Relaxed surfaces of Hf2Te (C2/m)

Miller indices refer to the conventional cell with roughly a = 15.2 Å, b = 3.7 Å, c = 10.1 Å, beta = 90.3°. A slab's termination, or an adsorbate's site, needn't be the most stable one. Unless it was free, the lattice is the bulk crystal's, which may come from another functional.

A (001) slab (8 Hf and 4 Te atoms), relaxed in RPBE:
12
Lattice="3.7739 0 0 -1.8869 7.717 0 0 0 22.6339" pbc="T T F"
Te 1.887 5.591 7.48
Hf 0 3.413 7.845
Te 1.886 1.206 8.139
Hf 0 6.306 9.753
Hf 1.887 3.776 10.141
Hf 0 1.314 10.476
Hf 1.887 6.492 12.158
Hf 0 4.03 12.493
Hf 1.887 1.5 12.881
Te 0.001 6.601 14.495
Hf 1.887 4.393 14.788
Te 0 2.215 15.154

A (001) slab with H added as an adsorbate (1 H, 16 Hf and 8 Te atoms), relaxed in RPBE with the first 12 atoms held:
25
Lattice="7.5478 0 0 -1.8869 7.717 0 0 0 22.6339" pbc="T T F"
Te 1.887 5.591 6.23
Te 5.661 5.591 6.23
Hf 0 3.413 6.595
Hf 3.774 3.413 6.595
Te 1.886 1.206 6.889
Te 5.66 1.206 6.889
Hf 0 6.306 8.503
Hf 3.774 6.306 8.503
Hf 1.887 3.776 8.891
Hf 5.661 3.776 8.891
Hf 0 1.314 9.226
Hf 3.774 1.314 9.226
Hf 5.659 6.439 10.9
Hf 1.888 6.494 10.898
H -0.001 0.77 11.186
Hf 0.013 4.048 11.225
Hf 3.761 4.035 11.247
Hf 1.945 1.504 11.644
Hf 5.601 1.502 11.647
Te 0.01 6.623 13.239
Te 3.763 6.6 13.247
Hf 1.863 4.404 13.525
Hf 5.683 4.41 13.5
Te -0.002 2.205 13.901
Te 3.774 2.245 13.923

A (001) slab with H added as an adsorbate (1 H, 16 Hf and 8 Te atoms), relaxed in RPBE with the first 12 atoms held:
25
Lattice="7.5478 0 0 -1.8869 7.717 0 0 0 22.6339" pbc="T T F"
Te 1.887 5.591 6.23
Te 5.661 5.591 6.23
Hf 0 3.413 6.595
Hf 3.774 3.413 6.595
Te 1.886 1.206 6.889
Te 5.66 1.206 6.889
Hf 0 6.306 8.503
Hf 3.774 6.306 8.503
Hf 1.887 3.776 8.891
Hf 5.661 3.776 8.891
Hf 0 1.314 9.226
Hf 3.774 1.314 9.226
Hf 1.935 6.476 10.901
Hf 5.618 6.49 10.909
Hf -0.023 4.028 11.285
Hf 3.8 4.05 11.309
Hf 5.61 1.497 11.62
Hf 1.927 1.56 11.593
Te 0.023 6.745 13.098
Te 3.758 6.437 13.339
Te -0.019 1.984 13.787
Hf 1.581 4.405 13.758
Hf 5.957 4.429 13.766
Te 3.777 2.431 13.964
H 0 4.633 15.006

A (001) slab with H added as an adsorbate (1 H, 16 Hf and 8 Te atoms), relaxed in RPBE with the first 12 atoms held:
25
Lattice="7.5478 0 0 -1.8869 7.717 0 0 0 22.6339" pbc="T T F"
Te 1.887 5.591 6.23
Te 5.661 5.591 6.23
Hf 0 3.413 6.595
Hf 3.774 3.413 6.595
Te 1.886 1.206 6.889
Te 5.66 1.206 6.889
Hf 0 6.306 8.503
Hf 3.774 6.306 8.503
Hf 1.887 3.776 8.891
Hf 5.661 3.776 8.891
Hf 0 1.314 9.226
Hf 3.774 1.314 9.226
Hf 1.889 6.494 10.909
Hf 5.66 6.495 10.903
Hf -0.016 4.048 11.25
Hf 3.787 4.052 11.248
Hf 1.887 1.518 11.617
Hf 5.663 1.529 11.627
Te -0.001 6.599 13.229
Te 3.776 6.611 13.235
Hf 5.657 4.409 13.574
Hf 1.902 4.455 13.828
Te 0.016 2.238 13.873
Te 3.762 2.229 13.873
H 1.82 5.008 15.625

A (001) slab with S added as an adsorbate (16 Hf, 1 S and 8 Te atoms), relaxed in RPBE with the first 12 atoms held:
25
Lattice="7.5478 0 0 -1.8869 7.717 0 0 0 22.6339" pbc="T T F"
Te 1.887 5.591 6.23
Te 5.661 5.591 6.23
Hf 0 3.413 6.595
Hf 3.774 3.413 6.595
Te 1.886 1.206 6.889
Te 5.66 1.206 6.889
Hf 0 6.306 8.503
Hf 3.774 6.306 8.503
Hf 1.887 3.776 8.891
Hf 5.661 3.776 8.891
Hf 0 1.314 9.226
Hf 3.774 1.314 9.226
Hf 1.933 6.478 10.899
Hf 5.62 6.502 10.908
Hf -0.035 4.06 11.325
Hf 3.813 4.054 11.312
Hf 5.619 1.513 11.598
Hf 1.917 1.579 11.576
Te 0.019 6.722 13.057
Te 3.757 6.44 13.364
Te -0.017 2.006 13.713
Te 3.776 2.435 13.961
Hf 1.602 4.439 13.962
Hf 5.934 4.465 13.965
S 0.007 4.728 15.829

A (001) slab (16 Hf and 8 Te atoms), relaxed in RPBE with the first 12 atoms held:
24
Lattice="7.5478 0 0 -1.8869 7.717 0 0 0 22.6339" pbc="T T F"
Te 1.887 5.591 6.23
Te 5.661 5.591 6.23
Hf 0 3.413 6.595
Hf 3.774 3.413 6.595
Te 1.886 1.206 6.889
Te 5.66 1.206 6.889
Hf 0 6.306 8.503
Hf 3.774 6.306 8.503
Hf 1.887 3.776 8.891
Hf 5.661 3.776 8.891
Hf 0 1.314 9.226
Hf 3.774 1.314 9.226
Hf 1.889 6.492 10.908
Hf 5.661 6.491 10.908
Hf -0.004 4.024 11.233
Hf 3.776 4.035 11.246
Hf 1.896 1.507 11.628
Hf 5.652 1.497 11.631
Te 0.001 6.618 13.24
Te 3.773 6.583 13.248
Hf 1.854 4.391 13.535
Hf 5.695 4.397 13.538
Te -0.002 2.192 13.896
Te 3.776 2.241 13.908
